Relaxed surfaces of Bi2Te3 (P-3c1)

Miller indices refer to the conventional cell with roughly a = 11.6 Å, c = 22.3 Å. A slab's termination, or an adsorbate's site, needn't be the most stable one. Unless it was free, the lattice is the bulk crystal's, which may come from another functional.

A (0001) slab (28 Bi and 42 Te atoms), relaxed in r2SCAN+D4:
70
Lattice="11.5932 0 0 -5.7966 10.04 0 0 0 33.1892" pbc="T T F"
Te 6.621 0.955 7.252
Te -0.826 2.385 7.252
Te 3.313 3.829 7.252
Te 7.456 5.256 7.252
Te 0 6.693 7.253
Te 4.144 8.132 7.252
Te -3.318 9.562 7.252
Bi 9.105 0.474 8.967
Bi 1.654 1.918 8.967
Bi 5.797 3.347 8.951
Bi -1.65 4.776 8.964
Bi 2.486 6.223 8.964
Bi 6.63 7.649 8.967
Bi -0.836 9.081 8.964
Te 0 0 11.024
Te 4.136 1.439 11.029
Te 8.279 2.863 11.029
Te 0.843 4.312 11.016
Te 4.974 5.738 11.029
Te -2.483 7.154 11.016
Te 1.641 8.614 11.016
Bi 6.617 0.961 13.094
Bi -0.824 2.406 13.058
Bi 3.321 3.829 13.094
Bi 7.452 5.25 13.094
Bi 0 6.693 13.102
Bi 4.125 8.124 13.058
Bi -3.301 9.55 13.058
Te 9.119 0.506 14.768
Te 1.675 1.89 14.768
Te 5.797 3.347 14.827
Te -1.641 4.783 14.813
Te 2.475 6.227 14.813
Te 6.595 7.644 14.768
Te -0.833 9.07 14.813
Te 4.963 0.97 18.376
Te 0.799 2.396 18.422
Te 8.271 3.813 18.376
Te 4.155 5.257 18.376
Te 0 6.693 18.363
Te -4.121 8.15 18.422
Te 3.323 9.534 18.422
Bi 2.495 0.49 20.131
Bi 9.922 1.916 20.131
Bi 5.797 3.347 20.087
Bi 1.655 4.79 20.095
Bi -2.476 6.211 20.095
Bi 4.973 7.634 20.131
Bi 0.82 9.079 20.095
Te 0 0 22.165
Te 7.437 1.426 22.173
Te 3.313 2.886 22.173
Te -0.822 4.302 22.16
Te 6.639 5.728 22.173
Te 2.482 7.177 22.16
Te -1.66 8.601 22.16
Bi 4.961 0.959 24.226
Bi 0.834 2.391 24.223
Bi 8.282 3.817 24.226
Bi 4.146 5.264 24.226
Bi 0 6.693 24.238
Bi -4.142 8.122 24.223
Bi 3.309 9.566 24.223
Te 2.479 0.478 25.937
Te 9.94 1.908 25.937
Te 5.797 3.347 25.936
Te 1.659 4.784 25.937
Te -2.483 6.211 25.937
Te 4.971 7.655 25.937
Te 0.824 9.085 25.937
